Relaxed structures: P63mc GaN(10-10) on P-31m CaSb2O6(11-20)

3 cells of GaN(10-10) on 1 of CaSb2O6(11-20), with [0001] along [0001]; the film is strained by −3.7% and −4.7% in the plane and +2.9% along its normal. The learned potential PET-MAD placed the film on the substrate, for up to three pairs of terminations. DFT then relaxed up to 6 Å on each side of the interface, with the rest of the substrate held and the rest of the film rigid, and the same atoms of each slab alone.

The interface (7 Ca, 42 Ga, 42 N, 42 O and 14 Sb atoms), relaxed in r2SCAN+rVV10:
147
Lattice="4.9894 0 0 0 9.0983 0 0 0 50.4" pbc="T T F"
O 1.405 1.649 6.678
O 1.406 7.446 6.676
O 1.211 4.548 6.908
Ca 0.143 9.097 7.638
Sb 2.191 3.011 7.664
Sb 2.193 6.086 7.662
O 3.436 4.547 8.124
O 3.523 1.754 8.584
O 3.524 7.341 8.584
O 1.326 2.902 9.427
O 1.325 6.196 9.424
O 1.399 0 9.603
Sb 2.5 1.523 10.282
Ca 4.902 4.549 10.287
Sb 2.499 7.574 10.281
O 3.602 9.097 10.954
O 3.588 2.873 11.261
O 3.586 6.223 11.26
O 1.403 1.674 11.954
O 1.403 7.425 11.954
O 1.403 4.549 12.226
Ca 0 0 12.92
Sb 2.495 3.033 12.92
Sb 2.495 6.065 12.92
O 3.586 4.549 13.614
O 3.586 1.674 13.887
O 3.586 7.425 13.887
O 1.403 2.876 14.581
O 1.403 6.223 14.581
O 1.403 0 14.853
Sb 2.495 1.516 15.547
Ca 0 4.549 15.547
Sb 2.495 7.582 15.547
O 3.586 0 16.241
O 3.586 2.876 16.513
O 3.586 6.223 16.513
O 1.403 1.674 17.207
O 1.403 7.425 17.207
O 1.403 4.549 17.479
Ca 0 0 18.173
Sb 2.495 3.033 18.173
Sb 2.495 6.065 18.173
O 3.586 4.549 18.867
O 3.575 1.653 19.109
O 3.575 7.445 19.11
O 1.399 2.854 19.834
O 1.399 6.244 19.835
O 1.384 0 20.214
Sb 2.534 1.536 20.795
Sb 2.534 7.562 20.796
Ca 0.049 4.549 20.865
O 3.638 0 21.416
O 3.602 2.908 21.697
O 3.602 6.19 21.697
O 1.557 1.66 22.542
O 1.556 7.436 22.542
O 1.518 4.548 22.842
Ca 0.123 9.097 23.113
Sb 2.643 3.014 23.492
Sb 2.642 6.083 23.492
O 3.831 4.549 23.963
O 4.094 1.893 24.198
O 4.094 7.203 24.2
N 1.751 3.014 25.44
N 1.75 6.075 25.44
Ga 4.828 2.963 25.6
Ga 4.827 6.122 25.598
N 1.632 9.093 25.609
Ga 4.86 9.091 26.115
Ga 2.344 4.544 26.502
Ga 2.295 1.497 26.558
N 4.266 4.543 26.585
Ga 2.295 7.59 26.56
N 4.187 1.574 26.81
N 4.186 7.51 26.811
N 1.748 4.544 28.368
Ga 4.819 4.543 28.439
N 1.725 1.527 28.453
N 1.725 7.561 28.453
Ga 4.814 1.539 28.597
Ga 4.814 7.547 28.598
Ga 2.316 3.044 29.45
N 4.223 3.073 29.513
Ga 2.316 6.043 29.451
N 4.223 6.012 29.513
Ga 2.307 9.093 29.454
N 4.215 9.092 29.528
N 1.737 3.028 31.308
Ga 4.817 3.025 31.327
N 1.737 6.061 31.308
Ga 4.817 6.058 31.327
N 1.737 9.094 31.308
Ga 4.817 9.091 31.327
Ga 2.322 1.511 32.31
N 4.232 1.51 32.329
Ga 2.322 4.544 32.31
N 4.232 4.543 32.329
Ga 2.322 7.577 32.31
N 4.232 7.576 32.329
N 1.737 1.512 34.144
N 1.737 4.545 34.144
N 1.737 7.577 34.144
Ga 4.817 1.509 34.163
Ga 4.817 4.542 34.163
Ga 4.817 7.575 34.163
Ga 2.322 3.028 35.146
Ga 2.322 6.06 35.146
Ga 2.322 9.093 35.146
N 4.232 3.026 35.165
N 4.232 6.059 35.165
N 4.232 9.092 35.165
N 1.737 3.028 36.981
Ga 4.817 3.025 37
N 1.737 6.061 36.981
Ga 4.817 6.058 37
N 1.737 9.094 36.981
Ga 4.817 9.091 37
Ga 2.322 1.511 37.983
N 4.232 1.51 38.002
Ga 2.322 4.544 37.983
N 4.232 4.543 38.002
Ga 2.322 7.577 37.983
N 4.232 7.576 38.002
N 1.728 1.509 39.809
Ga 4.807 1.509 39.847
N 1.728 4.542 39.809
Ga 4.807 4.541 39.847
N 1.728 7.574 39.809
Ga 4.807 7.574 39.847
Ga 2.341 3.025 40.768
N 4.24 3.025 40.848
Ga 2.341 6.058 40.768
N 4.24 6.058 40.848
Ga 2.341 9.091 40.768
N 4.24 9.09 40.848
N 1.717 3.024 42.638
N 1.717 6.057 42.638
N 1.717 9.09 42.638
Ga 4.81 3.024 42.754
Ga 4.81 6.056 42.754
Ga 4.81 9.089 42.754
Ga 2.498 1.508 43.391
Ga 2.498 4.541 43.391
Ga 2.498 7.574 43.391
N 4.269 1.507 43.712
N 4.269 4.54 43.712
N 4.269 7.572 43.712

The strained slab of P63mc GaN(10-10) alone (42 Ga and 42 N atoms), relaxed in r2SCAN+rVV10:
84
Lattice="4.9894 0 0 0 9.0983 0 0 0 32" pbc="T T F"
N 1.764 3.025 6.946
N 1.764 6.058 6.946
N 1.764 9.091 6.946
Ga 4.978 3.025 7.247
Ga 4.978 6.058 7.247
Ga 4.978 9.091 7.247
Ga 2.307 1.509 7.89
Ga 2.307 4.542 7.89
Ga 2.307 7.574 7.89
N 4.205 1.509 8.013
N 4.205 4.541 8.013
N 4.205 7.574 8.013
N 1.737 1.51 9.807
N 1.737 4.542 9.807
N 1.737 7.575 9.807
Ga 4.829 1.509 9.882
Ga 4.829 4.542 9.882
Ga 4.829 7.574 9.882
Ga 2.307 3.026 10.804
N 4.218 3.025 10.844
Ga 2.307 6.059 10.804
N 4.218 6.058 10.844
Ga 2.307 9.092 10.804
N 4.218 9.091 10.844
N 1.732 3.028 12.653
Ga 4.812 3.025 12.672
N 1.732 6.061 12.653
Ga 4.812 6.058 12.672
N 1.732 9.093 12.653
Ga 4.812 9.091 12.672
Ga 2.317 1.511 13.655
N 4.227 1.51 13.674
Ga 2.317 4.544 13.655
N 4.227 4.542 13.674
Ga 2.317 7.576 13.655
N 4.227 7.575 13.674
N 1.732 1.512 15.489
Ga 4.812 1.509 15.508
N 1.732 4.544 15.489
Ga 4.812 4.541 15.508
N 1.732 7.577 15.489
Ga 4.812 7.574 15.508
Ga 2.317 3.027 16.491
N 4.227 3.026 16.51
Ga 2.317 6.06 16.491
N 4.227 6.059 16.51
Ga 2.317 9.093 16.491
N 4.227 9.091 16.51
N 1.732 3.028 18.326
Ga 4.812 3.025 18.345
N 1.732 6.061 18.326
Ga 4.812 6.058 18.345
N 1.732 9.093 18.326
Ga 4.812 9.091 18.345
Ga 2.317 1.511 19.327
N 4.227 1.51 19.346
Ga 2.317 4.544 19.327
N 4.227 4.542 19.346
Ga 2.317 7.576 19.327
N 4.227 7.575 19.346
N 1.724 1.508 21.154
Ga 4.802 1.508 21.191
N 1.724 4.541 21.154
Ga 4.802 4.541 21.191
N 1.724 7.574 21.154
Ga 4.802 7.574 21.191
Ga 2.336 3.025 22.113
Ga 2.336 6.058 22.113
Ga 2.336 9.091 22.113
N 4.235 3.024 22.193
N 4.235 6.057 22.193
N 4.235 9.09 22.193
N 1.712 3.024 23.983
N 1.712 6.057 23.983
N 1.712 9.089 23.983
Ga 4.805 3.023 24.099
Ga 4.805 6.056 24.099
Ga 4.805 9.089 24.099
Ga 2.493 1.508 24.736
Ga 2.493 4.54 24.736
Ga 2.493 7.573 24.736
N 4.264 1.506 25.057
N 4.264 4.539 25.057
N 4.264 7.572 25.057
